Relaxed structures from a DFT study of gaseous Zr(NCO)(OMe)3; name: (isocyanato)trimethoxozirconium

They can include metastable forms and fragments. An ion may have rearranged or come apart. Learned potentials proposed many of the starting structures.

The neutral form of Zr(NCO)(OMe)3 (4 C, 9 H, 1 N, 4 O and 1 Zr atoms, singlet), relaxed in ωB97X-D3(BJ):
19
pbc="F F F"
Zr -0.317 -0.062 0.241
O -3.83 -0.802 2.888
C -2.904 -0.601 2.191
N -1.96 -0.397 1.481
C -0.642 -1.697 -2.62
O -0.562 -1.036 -1.391
H -0.632 -0.972 -3.453
H 0.21 -2.387 -2.747
H -1.576 -2.282 -2.68
C 2.485 -1.079 1.682
O 1.268 -0.665 1.131
H 3.176 -0.224 1.782
H 2.962 -1.841 1.042
H 2.323 -1.515 2.682
C 0.008 3.157 -0.458
O -0.189 1.812 -0.129
H -0.041 3.301 -1.551
H -0.771 3.783 0.011
H 0.993 3.505 -0.103

The cation of Zr(NCO)(OMe)3 (4 C, 9 H, 1 N, 4 O and 1 Zr atoms, charge +1, doublet), relaxed in ωB97X-D3(BJ):
19
pbc="F F F"
Zr -0.079 0.029 0.174
O -3.866 -0.802 2.213
C -2.89 -0.625 1.612
N -1.873 -0.449 0.973
C -1.061 -1.793 -2.44
O -0.141 -1.04 -1.773
H -2.014 -1.934 -1.909
H -1.189 -1.337 -3.453
H -0.565 -2.758 -2.711
C 2.492 -1.046 1.915
O 1.378 -0.692 1.105
H 3.132 -0.165 2.07
H 3.068 -1.834 1.407
H 2.133 -1.421 2.884
C 0.306 3.238 -0.417
O 0.084 1.841 -0.279
H 0.34 3.491 -1.487
H -0.517 3.787 0.063
H 1.261 3.51 0.055

The anion of Zr(NCO)(OMe)3 (4 C, 9 H, 1 N, 4 O and 1 Zr atoms, charge -1, doublet), relaxed in ωB97X-D3(BJ):
19
pbc="F F F"
Zr 0.281 -0.123 0.156
O -4.282 0.268 0.633
C -3.092 0.162 0.509
N -1.917 0.057 0.386
C -1.02 -2.125 -1.996
O -0.082 -1.644 -1.098
H -0.844 -1.739 -3.023
H -0.986 -3.233 -2.056
H -2.052 -1.838 -1.708
C 3.183 -0.964 1.555
O 2.098 -0.598 0.789
H 3.848 -0.099 1.763
H 3.798 -1.738 1.048
H 2.874 -1.383 2.536
C -0.381 3.024 0.095
O 0.352 1.873 0.33
H -0.201 3.427 -0.925
H -1.471 2.847 0.193
H -0.107 3.826 0.812

The neutral form of Zr(NCO)(OMe)2 (3 C, 6 H, 1 N, 3 O and 1 Zr atoms, doublet), relaxed in ωB97X-D3(BJ):
14
pbc="F F F"
Zr 0.289 0.08 -0.43
O 2.454 0.634 -4.293
C 1.894 0.486 -3.271
N 1.322 0.334 -2.226
C 0.943 -2.436 1.627
O 0.706 -1.387 0.728
H 0.496 -3.371 1.249
H 0.503 -2.211 2.613
H 2.027 -2.595 1.754
C -2.163 2.122 0.465
O -1.116 1.289 0.051
H -1.886 3.182 0.331
H -3.071 1.921 -0.129
H -2.398 1.953 1.53

The cation of Zr(NCO)(OMe)2 (3 C, 6 H, 1 N, 3 O and 1 Zr atoms, charge +1, singlet), relaxed in ωB97X-D3(BJ):
14
pbc="F F F"
Zr 0.692 0.052 0.909
O 1.598 4.261 0.265
C 1.401 3.147 0.499
N 1.199 1.973 0.753
C -2.543 -0.314 1.24
O -1.122 -0.172 1.233
H -2.849 -0.738 2.207
H -3.002 0.675 1.105
H -2.846 -0.987 0.425
C 1.504 -1.612 -1.789
O 1.265 -0.942 -0.551
H 2.293 -2.362 -1.635
H 0.579 -2.105 -2.121
H 1.832 -0.877 -2.537

The anion of Zr(NCO)(OMe)2 (3 C, 6 H, 1 N, 3 O and 1 Zr atoms, charge -1, singlet), relaxed in ωB97X-D3(BJ):
14
pbc="F F F"
Zr 0.279 0.062 -0.45
O 2.425 0.595 -4.402
C 1.87 0.45 -3.356
N 1.318 0.304 -2.313
C 0.947 -2.419 1.655
O 0.73 -1.413 0.733
H 0.718 -3.414 1.224
H 0.311 -2.29 2.554
H 2.002 -2.432 1.993
C -2.146 2.131 0.484
O -1.124 1.315 0.038
H -1.805 3.182 0.582
H -3.004 2.118 -0.217
H -2.52 1.809 1.476
